Relaxed crystal structures

ScAs3S6 (R-3m), relaxed in r2SCAN+rVV10:
{"group": "R-3m", "cell": {"a": 3.658, "c": 50.241}, "sites": [["Sc", "3a", 0, 0, 0], ["As", "3b", 0, 0, 0.5], ["As", "6c", 0, 0, 0.0985], ["S", "6c", 0, 0, 0.1961], ["S", "6c", 0, 0, 0.3047], ["S", "6c", 0, 0, 0.4062]]}

ScAs3S6 (P63), relaxed in r2SCAN+rVV10:
{"group": "P6_3", "cell": {"a": 9.345, "c": 6.827}, "sites": [["Sc", "2a", 0, 0, 0], ["As", "6c", 0.2722, 0.4497, 0.3487], ["S", "6c", 0.2204, 0.1963, 0.2557], ["S", "6c", 0.09, 0.4905, 0.1717]]}

ScAsS3 (Pnma), no spin, relaxed in r2SCAN+rVV10:
{"group": "Pnma", "cell": {"a": 9.531, "b": 3.614, "c": 12.889}, "sites": [["Sc", "4c", 0.1503, 0.25, 0.0364], ["As", "4c", 0.0607, 0.25, 0.639], ["S", "4c", 0.1624, 0.25, 0.478], ["S", "4c", 0.304, 0.25, 0.2062], ["S", "4c", 0.0074, 0.75, 0.1183]]}

ScAs3S6 (P21/m), relaxed in r2SCAN+rVV10:
{"group": "P2_1/m", "cell": {"a": 11.693, "b": 3.598, "c": 10.796, "beta": 87.64}, "sites": [["Sc", "2e", 0.7599, 0.25, 0.108], ["S", "2e", 0.6013, 0.75, 0.1288], ["S", "2e", 0.918, 0.75, 0.1164], ["S", "2e", 0.2706, 0.75, 0.1158], ["As", "2e", 0.5682, 0.75, 0.3357], ["As", "2e", 0.9114, 0.75, 0.3238], ["As", "2e", 0.2295, 0.75, 0.3099], ["S", "2e", 0.4399, 0.25, 0.3581], ["S", "2e", 0.7774, 0.25, 0.3566], ["S", "2e", 0.0979, 0.25, 0.3534]]}

ScAs3S6 (P-1), relaxed in r2SCAN+rVV10:
{"group": "P-1", "cell": {"a": 11.593, "b": 3.888, "c": 39.915, "alpha": 86.67, "beta": 85.45, "gamma": 90.19}, "sites": [["Sc", "2i", 0.5838, 0.229, 0.0336], ["Sc", "2i", 0.8982, 0.228, 0.034], ["Sc", "2i", 0.3843, 0.698, 0.092], ["Sc", "2i", 0.0666, 0.6982, 0.0922], ["S", "2i", 0.4333, 0.7306, 0.0307], ["S", "2i", 0.7416, 0.7298, 0.033], ["S", "2i", 0.0501, 0.732, 0.0308], ["S", "2i", 0.2241, 0.2032, 0.096], ["S", "2i", 0.5261, 0.1965, 0.0955], ["S", "2i", 0.9224, 0.1938, 0.0964], ["As", "2i", 0.8487, 0.1096, 0.1748], ["As", "2i", 0.0583, 0.5601, 0.2136], ["As", "2i", 0.3366, 0.5621, 0.213], ["As", "2i", 0.5627, 0.111, 0.1729], ["S", "2i", 0.9999, 0.7414, 0.162], ["S", "2i", 0.9058, 0.1933, 0.2279], ["S", "2i", 0.699, 0.7488, 0.1971], ["S", "2i", 0.4784, 0.1884, 0.2255], ["S", "2i", 0.4189, 0.7377, 0.1605], ["S", "2i", 0.2022, 0.2406, 0.1881], ["As", "2i", 0.2854, 0.2153, 0.3314], ["As", "2i", 0.0675, 0.7361, 0.3002], ["As", "2i", 0.7934, 0.7314, 0.3027], ["As", "2i", 0.5583, 0.214, 0.3334], ["S", "2i", 0.1409, 0.5732, 0.3492], ["S", "2i", 0.2154, 0.1114, 0.2811], ["S", "2i", 0.4321, 0.5643, 0.3054], ["S", "2i", 0.659, 0.11, 0.2845], ["S", "2i", 0.6958, 0.5654, 0.3529], ["S", "2i", 0.9258, 0.0522, 0.3283], ["As", "2i", 0.7818, 0.9341, 0.4251], ["As", "2i", 0.9996, 0.4115, 0.4562], ["As", "2i", 0.2743, 0.4174, 0.4528], ["As", "2i", 0.5091, 0.932, 0.4217], ["S", "2i", 0.9263, 0.5763, 0.4073], ["S", "2i", 0.8512, 0.0376, 0.4755], ["S", "2i", 0.6346, 0.5831, 0.4503], ["S", "2i", 0.4092, 0.0384, 0.4706], ["S", "2i", 0.3714, 0.581, 0.4024], ["S", "2i", 0.1409, 0.0965, 0.4277]]}

ScAs3S6 (P21), relaxed in r2SCAN+rVV10:
{"group": "P2_1", "cell": {"a": 11.779, "b": 3.76, "c": 11.644, "beta": 109.58}, "sites": [["Sc", "2a", 0.1302, 0.25, 0.0184], ["S", "2a", 0.0279, 0.7508, 0.8799], ["S", "2a", 0.2407, 0.7463, 0.1749], ["S", "2a", 0.3473, 0.2489, 0.9836], ["As", "2a", 0.4049, 0.748, 0.1236], ["As", "2a", 0.3663, 0.6377, 0.4516], ["As", "2a", 0.0877, 0.6084, 0.4344], ["S", "2a", 0.4798, 0.2529, 0.3715], ["S", "2a", 0.9261, 0.2276, 0.3796], ["S", "2a", 0.262, 0.2734, 0.5404]]}

ScAs3S6 (P-1), relaxed in r2SCAN+rVV10:
{"group": "P-1", "cell": {"a": 11.321, "b": 8.722, "c": 21.366, "alpha": 102.74, "beta": 88.74, "gamma": 90.16}, "sites": [["Sc", "2i", 0.1053, 1.0175, 0.0585], ["Sc", "2i", 0.3566, 0.2659, 0.0574], ["Sc", "2i", 0.6065, 0.5148, 0.0576], ["Sc", "2i", 0.8573, 0.7639, 0.0564], ["S", "2i", 0.8877, 0.0488, 0.0617], ["S", "2i", 0.1382, 0.3009, 0.0637], ["S", "2i", 0.3889, 0.5498, 0.0628], ["S", "2i", 0.6394, 0.7989, 0.0626], ["S", "2i", 0.0863, 0.723, 0.0697], ["S", "2i", 0.3331, 0.971, 0.0662], ["S", "2i", 0.5846, 0.2206, 0.0686], ["S", "2i", 0.8347, 0.4691, 0.0638], ["S", "2i", 0.1206, 1.0573, 0.1916], ["S", "2i", 0.3687, 0.3035, 0.1883], ["S", "2i", 0.6245, 0.5532, 0.1889], ["S", "2i", 0.8683, 0.802, 0.1872], ["As", "2i", 0.0761, 0.7844, 0.1745], ["As", "2i", 0.3289, 1.0295, 0.171], ["As", "2i", 0.5784, 0.2817, 0.1737], ["As", "2i", 0.831, 0.526, 0.1688], ["As", "2i", 0.269, 0.3639, 0.3512], ["As", "2i", 0.2681, 0.8609, 0.3503], ["As", "2i", 0.4827, 0.1444, 0.4182], ["As", "2i", 0.4818, 0.6478, 0.4156], ["As", "2i", 0.7652, 0.1491, 0.4126], ["As", "2i", 0.7662, 0.6436, 0.4191], ["As", "2i", 0.9829, 0.3576, 0.3458], ["As", "2i", 0.9809, 0.8624, 0.3487], ["S", "2i", 0.4134, 0.1785, 0.3238], ["S", "2i", 0.4092, 0.6728, 0.3204], ["S", "2i", 0.3381, -0.0109, 0.4465], ["S", "2i", 0.3384, 0.4951, 0.4473], ["S", "2i", 0.1232, 0.2369, 0.3952], ["S", "2i", 0.1218, 0.7381, 0.3957], ["S", "2i", 0.9047, -0.0029, 0.4432], ["S", "2i", 0.9056, 0.4814, 0.4421], ["S", "2i", 0.8432, 0.1701, 0.3159], ["S", "2i", 0.8383, 0.6777, 0.3236], ["S", "2i", 0.6238, -0.0286, 0.3682], ["S", "2i", 0.6245, 0.4726, 0.3697]]}

Sc2S3 (R-3m), no spin, relaxed in r2SCAN+rVV10:
{"group": "R-3m", "cell": {"a": 3.714, "c": 26.72}, "sites": [["Sc", "6c", 0, 0, 0.3968], ["S", "3a", 0, 0, 0], ["S", "6c", 0, 0, 0.2242]]}

ScAs3S6 (P-1), relaxed in r2SCAN+rVV10:
{"group": "P-1", "cell": {"a": 11.832, "b": 4.005, "c": 38.203, "alpha": 86.92, "beta": 87.03, "gamma": 90.2}, "sites": [["Sc", "2i", 0.2801, 0.2278, 0.0456], ["Sc", "2i", 0.5319, 0.7279, 0.0447], ["Sc", "2i", 0.7804, 0.2288, 0.0459], ["Sc", "2i", 0.0321, 0.729, 0.0448], ["S", "2i", 0.1261, 0.25, -0.0003], ["S", "2i", 0.3742, 0.7495, -0.0001], ["S", "2i", 0.4551, 0.2109, 0.076], ["S", "2i", 0.7029, 0.7114, 0.0782], ["S", "2i", 0.9547, 0.2124, 0.0763], ["S", "2i", 0.2037, 0.7114, 0.0773], ["As", "2i", 0.8184, 0.0537, 0.1689], ["As", "2i", 0.0368, 0.5328, 0.2021], ["As", "2i", 0.3129, 0.535, 0.2011], ["As", "2i", 0.5382, 0.0539, 0.1665], ["S", "2i", 0.9619, 0.7071, 0.1511], ["S", "2i", 0.8909, 0.1707, 0.221], ["S", "2i", 0.6732, 0.7217, 0.1942], ["S", "2i", 0.4487, 0.1666, 0.2182], ["S", "2i", 0.4009, 0.7052, 0.149], ["S", "2i", 0.1768, 0.2333, 0.1738], ["As", "2i", 0.2661, 0.2167, 0.3255], ["As", "2i", 0.0474, 0.7349, 0.2937], ["As", "2i", 0.7712, 0.7312, 0.2964], ["As", "2i", 0.5417, 0.2159, 0.3281], ["S", "2i", 0.1266, 0.5686, 0.3441], ["S", "2i", 0.1901, 0.1023, 0.2736], ["S", "2i", 0.4113, 0.5479, 0.2993], ["S", "2i", 0.6382, 0.102, 0.2776], ["S", "2i", 0.6777, 0.5626, 0.3482], ["S", "2i", 0.9075, 0.0365, 0.3225], ["As", "2i", 0.7764, 0.9131, 0.4226], ["As", "2i", 0.9952, 0.3949, 0.4543], ["As", "2i", 0.2716, 0.3983, 0.4514], ["As", "2i", 0.5011, 0.9126, 0.4196], ["S", "2i", 0.9159, 0.5612, 0.4039], ["S", "2i", 0.8524, 0.0276, 0.4745], ["S", "2i", 0.6311, 0.5816, 0.4487], ["S", "2i", 0.4049, 0.0272, 0.47], ["S", "2i", 0.365, 0.566, 0.3995], ["S", "2i", 0.1351, 0.0935, 0.4253]]}

ScAs3S6 (C2/m), relaxed in r2SCAN+rVV10:
{"group": "C2/m", "cell": {"a": 6.305, "b": 10.79, "c": 13.803, "beta": 99.33}, "sites": [["Sc", "4g", 0, 0.1715, 0], ["As", "4i", 0.243, 0, 0.1915], ["As", "8j", 0.2318, 0.1625, 0.6996], ["S", "4i", 0.1038, 0, 0.8883], ["S", "4i", 0.3109, 0, 0.6042], ["S", "8j", 0.1162, 0.1844, 0.3817], ["S", "8j", 0.1417, 0.3321, 0.8868]]}

ScAsS3 (P-1), no spin, relaxed in r2SCAN+rVV10:
{"group": "P-1", "cell": {"a": 6.418, "b": 6.332, "c": 6.639, "alpha": 107.75, "beta": 82.69, "gamma": 116.27}, "sites": [["Sc", "2i", 0.818, 0.1693, 0], ["As", "2i", 0.1822, 0.3131, 0.4081], ["S", "2i", 0.8816, 0.9532, 0.2433], ["S", "2i", 0.1252, 0.5534, 0.2428], ["S", "2i", 0.4803, 0.2243, 0.2272]]}

ScAs3S6 (P3), relaxed in r2SCAN+rVV10:
{"group": "P3", "cell": {"a": 6.226, "c": 44.843}, "sites": [["S", "1a", 0, 0, 0.0003], ["S", "1b", "1/3", "2/3", 0.0003], ["S", "1c", "2/3", "1/3", 0], ["Sc", "3d", 0.6666, 0.0003, 0.0286], ["S", "3d", 0.3332, 0, 0.0676], ["Sc", "1a", 0, 0, 0.1052], ["Sc", "1b", "1/3", "2/3", 0.1049], ["Sc", "1c", "2/3", "1/3", 0.1049], ["S", "3d", 0.6667, 0, 0.1345], ["S", "3d", 0.379, -0.0019, 0.2251], ["As", "1b", "1/3", "2/3", 0.1981], ["As", "1c", "2/3", "1/3", 0.1986], ["S", "3d", 0.9526, 0.666, 0.3134], ["As", "1a", 0, 0, 0.2867], ["As", "1c", "2/3", "1/3", 0.2866], ["S", "3d", 0.0465, 0.3326, 0.4018], ["As", "1a", 0, 0, 0.3749], ["As", "1b", "1/3", "2/3", 0.3751], ["S", "3d", 0.6194, -0.0007, 0.4902], ["As", "1b", "1/3", "2/3", 0.4633], ["As", "1c", "2/3", "1/3", 0.4635], ["S", "3d", 0.7132, 0.6659, 0.5786], ["As", "1a", 0, 0, 0.5519], ["As", "1c", "2/3", "1/3", 0.5517], ["S", "3d", 0.2861, 0.3327, 0.6669], ["As", "1a", 0, 0, 0.6401], ["As", "1b", "1/3", "2/3", 0.6403], ["S", "3d", 0.3799, -0.0005, 0.7553], ["As", "1b", "1/3", "2/3", 0.7285], ["As", "1c", "2/3", "1/3", 0.7286], ["S", "3d", 0.9529, 0.6661, 0.8437], ["As", "1a", 0, 0, 0.8171], ["As", "1c", "2/3", "1/3", 0.817], ["S", "3d", 0.0464, 0.3345, 0.9323], ["As", "1a", 0, 0, 0.906], ["As", "1b", "1/3", "2/3", 0.9056]]}

ScAs3S6 (P1), relaxed in r2SCAN+rVV10:
{"group": "P1", "cell": {"a": 6.198, "b": 6.21, "c": 59.002, "alpha": 89.92, "beta": 90.28, "gamma": 119.88}, "sites": [["S", "1a", 0.68, 0, 0], ["S", "1a", 0.0101, 0.6704, 0.0002], ["S", "1a", 0.34, 0.3288, 0.0002], ["As", "1a", 0.0132, 0.0002, 0.0181], ["Sc", "1a", 0.3466, 0.6693, 0.0256], ["Sc", "1a", 0.6781, 0.3306, 0.0257], ["S", "1a", 0.3508, -0.0002, 0.0523], ["S", "1a", 0.0205, 0.3467, 0.0522], ["S", "1a", 0.6742, 0.6559, 0.0522], ["Sc", "1a", 0.0105, 0.6679, 0.0783], ["Sc", "1a", 0.3486, 0.3331, 0.0782], ["S", "1a", 0.022, 0.0048, 0.1035], ["S", "1a", 0.3411, 0.6622, 0.1036], ["S", "1a", 0.6816, 0.3336, 0.1035], ["Sc", "1a", 0.3526, -0.0008, 0.1287], ["Sc", "1a", 0.0145, 0.3339, 0.1289], ["S", "1a", 1.0123, 0.6673, 0.1548], ["S", "1a", 0.3426, 0.3204, 0.1549], ["S", "1a", 0.6889, 0.011, 0.1549], ["Sc", "1a", 0.0165, -0.0022, 0.1814], ["Sc", "1a", 0.685, 0.3364, 0.1813], ["As", "1a", 0.3499, 0.6668, 0.189], ["S", "1a", 0.6832, 0.667, 0.2071], ["S", "1a", 0.353, 0.9967, 0.2068], ["S", "1a", 0.0231, 0.3382, 0.2068], ["As", "1a", 0.0222, 0.0009, 0.2552], ["As", "1a", 0.6889, 0.3347, 0.2548], ["S", "1a", 0.9778, 0.6661, 0.2753], ["S", "1a", 0.3581, 0.2909, 0.2753], ["S", "1a", 0.7335, 0.0471, 0.2753], ["As", "1a", 0.0266, 0.002, 0.3222], ["As", "1a", 0.3601, 0.6676, 0.3224], ["S", "1a", 0.0732, 0.3346, 0.3427], ["S", "1a", 0.696, 0.7146, 0.3427], ["S", "1a", 0.3162, 0.9573, 0.3426], ["As", "1a", 0.3628, 0.6694, 0.3896], ["As", "1a", 0.6952, 0.3347, 0.3898], ["S", "1a", 0.6506, 0.0016, 0.4101], ["S", "1a", 0.0303, 0.6245, 0.4099], ["S", "1a", 0.4078, 0.3815, 0.41], ["As", "1a", 0.032, 0.0011, 0.4571], ["As", "1a", 0.7004, 0.3371, 0.457], ["S", "1a", 0.7465, 0.6687, 0.4776], ["S", "1a", 0.3689, 0.0475, 0.4772], ["S", "1a", 0.9896, 0.291, 0.4773], ["As", "1a", 0.0378, 0.0059, 0.5244], ["As", "1a", 0.3645, 0.6775, 0.5242], ["S", "1a", 0.3388, 0.3462, 0.5434], ["S", "1a", 0.7038, 0.9776, 0.5433], ["S", "1a", 0.0884, 0.7274, 0.5459], ["As", "1a", -0.0076, 0.301, 0.5918], ["As", "1a", 0.6585, 0.6299, 0.5918], ["S", "1a", 0.954, -0.0339, 0.6111], ["S", "1a", 0.3276, 0.5879, 0.6119], ["S", "1a", 0.7031, 0.3417, 0.612], ["S", "1a", 0.7036, 0.6654, 0.6623], ["S", "1a", 0.3266, 0.0444, 0.6614], ["S", "1a", 0.952, 0.2876, 0.6624], ["As", "1a", -0.0027, -0.0029, 0.6821], ["As", "1a", 0.6589, 0.3289, 0.6819], ["S", "1a", 0.6146, -0.0058, 0.7291], ["S", "1a", -0.0074, 0.617, 0.7293], ["S", "1a", 0.3702, 0.3718, 0.7293], ["As", "1a", 0.3284, 0.6624, 0.7494], ["As", "1a", 0.6609, 0.327, 0.7495], ["S", "1a", 0.0443, 0.3292, 0.7966], ["S", "1a", 0.6669, 0.709, 0.7966], ["S", "1a", 0.2874, 0.9517, 0.7967], ["As", "1a", -0.0003, -0.003, 0.817], ["As", "1a", 0.3333, 0.6625, 0.8169], ["S", "1a", 0.9547, 0.6625, 0.864], ["S", "1a", 0.3346, 0.2852, 0.8642], ["S", "1a", 0.7121, 0.0425, 0.8642], ["As", "1a", 0.0019, -0.0036, 0.8844], ["As", "1a", 0.6692, 0.3311, 0.8845], ["S", "1a", 0.3835, -0.0025, 0.9316], ["S", "1a", 0.0089, 0.3787, 0.9315], ["S", "1a", 0.6279, 0.6222, 0.9316], ["As", "1a", 0.3407, 0.6662, 0.9521], ["As", "1a", 0.6745, 0.3325, 0.9517]]}

As2S3 (R3c), no spin, relaxed in r2SCAN+rVV10:
{"group": "R3c", "cell": {"a": 6.096, "c": 24.009}, "sites": [["As", "6a", 0, 0, 0.532], ["As", "6a", 0, 0, 0.866], ["S", "18b", 0.3673, -0.0012, 0.2489]]}

ScAs3S6 (R3), relaxed in r2SCAN+rVV10:
{"group": "R3", "cell": {"a": 9.396, "c": 10.3}, "sites": [["Sc", "3a", 0, 0, 0], ["As", "9b", 0.2911, 0.4367, 0.9522], ["S", "9b", 0.2389, 0.2059, 0.8626], ["S", "9b", 0.0971, 0.4778, 0.8328]]}

ScAs3S6 (P1), relaxed in r2SCAN+rVV10:
{"group": "P1", "cell": {"a": 6.197, "b": 6.198, "c": 59.646, "alpha": 89.59, "beta": 92.14, "gamma": 120.05}, "sites": [["S", "1a", 0.67, 0, 0], ["S", "1a", -0.0009, 0.6699, 0.0004], ["S", "1a", 0.3304, 0.3298, 0.0004], ["As", "1a", 0.009, 0.0028, 0.018], ["Sc", "1a", 0.3448, 0.6725, 0.0248], ["Sc", "1a", 0.6763, 0.3336, 0.0249], ["S", "1a", 0.3604, 0.0063, 0.052], ["S", "1a", 0.0304, 0.3546, 0.0518], ["S", "1a", 0.6828, 0.6614, 0.0519], ["Sc", "1a", 0.0295, 0.6779, 0.0773], ["Sc", "1a", 0.3667, 0.3422, 0.0773], ["S", "1a", 0.0522, 0.0184, 0.1028], ["S", "1a", 0.3669, 0.6747, 0.1028], ["S", "1a", 0.7096, 0.347, 0.1028], ["Sc", "1a", 0.3898, 0.0154, 0.1279], ["Sc", "1a", 0.052, 0.3506, 0.128], ["S", "1a", 1.0584, 0.6868, 0.1535], ["S", "1a", 0.3887, 0.3384, 0.1537], ["S", "1a", 0.7363, 0.0318, 0.1536], ["Sc", "1a", 0.074, 0.0206, 0.1805], ["Sc", "1a", 0.7425, 0.3593, 0.1804], ["As", "1a", 0.4089, 0.6903, 0.1873], ["S", "1a", 0.7478, 0.6929, 0.2053], ["S", "1a", 0.4194, 1.0222, 0.2052], ["S", "1a", 0.0897, 0.3644, 0.2052], ["As", "1a", 0.1082, 0.0355, 0.2558], ["As", "1a", 0.7759, 0.3677, 0.2556], ["S", "1a", 1.0751, 0.7041, 0.2754], ["S", "1a", 0.4523, 0.3306, 0.2754], ["S", "1a", 0.8282, 0.083, 0.2758], ["S", "1a", 0.2026, 0.3932, 0.3309], ["S", "1a", 0.8286, 0.7634, 0.3309], ["S", "1a", 0.453, 1.0144, 0.3284], ["As", "1a", 0.1808, 0.0617, 0.3494], ["As", "1a", 0.5048, 0.7375, 0.3498], ["As", "1a", -0.1111, 0.1068, 0.3905], ["As", "1a", 0.5605, 0.4301, 0.3904], ["S", "1a", 0.8654, -0.2255, 0.409], ["S", "1a", 0.238, 0.3991, 0.4098], ["S", "1a", 0.6138, 0.1511, 0.4113], ["S", "1a", 0.6361, 0.4785, 0.4648], ["S", "1a", 0.2633, 0.8534, 0.464], ["S", "1a", 0.8876, 1.1017, 0.4624], ["As", "1a", 0.6131, 0.1459, 0.4833], ["As", "1a", 0.9405, 0.8233, 0.4834], ["As", "1a", -0.0044, 0.516, 0.5242], ["As", "1a", 0.323, 0.1934, 0.5243], ["S", "1a", 0.3, -0.1391, 0.5428], ["S", "1a", 0.6729, 0.486, 0.5435], ["S", "1a", 0.0486, 0.2377, 0.5452], ["S", "1a", 0.3229, 0.1885, 0.5963], ["S", "1a", 0.0714, 0.5653, 0.5987], ["S", "1a", 0.6986, 0.9404, 0.5979], ["As", "1a", 1.0481, 0.2326, 0.6172], ["As", "1a", 0.3759, 0.9099, 0.6173], ["As", "1a", 0.4331, 0.6028, 0.6579], ["As", "1a", 0.7578, 0.28, 0.6582], ["S", "1a", 0.7362, -0.0521, 0.6767], ["S", "1a", 0.11, 0.5756, 0.677], ["S", "1a", 0.4861, 0.3271, 0.6794], ["S", "1a", 0.8478, 0.6084, 0.7338], ["S", "1a", 0.4722, -0.0172, 0.7313], ["S", "1a", 1.1014, 0.2334, 0.7335], ["As", "1a", 0.159, -0.0556, 0.7526], ["As", "1a", 0.8073, 0.2675, 0.7523], ["As", "1a", 0.1766, 0.5858, 0.7931], ["As", "1a", 0.8251, 0.9089, 0.7934], ["S", "1a", 1.138, 0.2468, 0.8119], ["S", "1a", 0.5092, 0.8684, 0.8145], ["S", "1a", 0.884, 0.6193, 0.8122], ["S", "1a", 0.5976, 0.6049, 0.8689], ["S", "1a", 0.2263, 0.9801, 0.8687], ["S", "1a", 0.8472, 1.2299, 0.8664], ["As", "1a", 0.5763, 0.2751, 0.8878], ["As", "1a", 0.9007, 0.952, 0.8875], ["As", "1a", -0.0414, 0.6478, 0.9284], ["As", "1a", 0.2831, 0.3232, 0.9284], ["S", "1a", 0.2601, -0.0071, 0.9473], ["S", "1a", 0.6337, 0.6192, 0.9473], ["S", "1a", 0.0116, 0.3703, 0.9496]]}

Sc8As2S15 (P-1), no spin, relaxed in r2SCAN+rVV10:
{"group": "P-1", "cell": {"a": 6.355, "b": 6.374, "c": 14.98, "alpha": 89.84, "beta": 89.8, "gamma": 60.46}, "sites": [["Sc", "2i", 0.0014, 0.0032, 0.6952], ["Sc", "2i", 0.3295, 0.3384, 0.3057], ["Sc", "2i", 0.3293, 0.6636, 0.901], ["Sc", "2i", 0.3293, 0.9989, 0.0994], ["As", "2i", 0.3398, 0.3316, 0.6721], ["S", "1a", 0, 0, 0], ["S", "2i", 0.008, 0.3139, 0.1987], ["S", "2i", 0.0118, 0.3319, 0.6019], ["S", "2i", 0.3252, 0.6669, 0.1982], ["S", "2i", 0.3351, 0.6576, 0.602], ["S", "2i", 0.3387, 0.9911, 0.398], ["S", "2i", 0.3507, 0.9738, 0.8007], ["S", "2i", 0.3527, 0.3222, 0.9998]]}

ScAs3S6 (P21/c), relaxed in r2SCAN+rVV10:
{"group": "P2_1/c", "cell": {"a": 10.112, "b": 14.654, "c": 6.297, "beta": 90.72}, "sites": [["Sc", "4e", 0.1948, 0.1877, 0.1179], ["As", "4e", 0.1907, 0.079, 0.6257], ["As", "4e", 0.1976, 0.5401, 0.6128], ["As", "4e", 0.2496, 0.6975, 0.0055], ["S", "4e", 0.0513, 0.0596, 0.2602], ["S", "4e", 0.0514, 0.1859, 0.7737], ["S", "4e", 0.3322, 0.1782, 0.4722], ["S", "4e", 0.3364, 0.0613, 0.953], ["S", "4e", 0.3457, 0.5662, 0.8888], ["S", "4e", 0.3741, 0.7011, 0.3063]]}
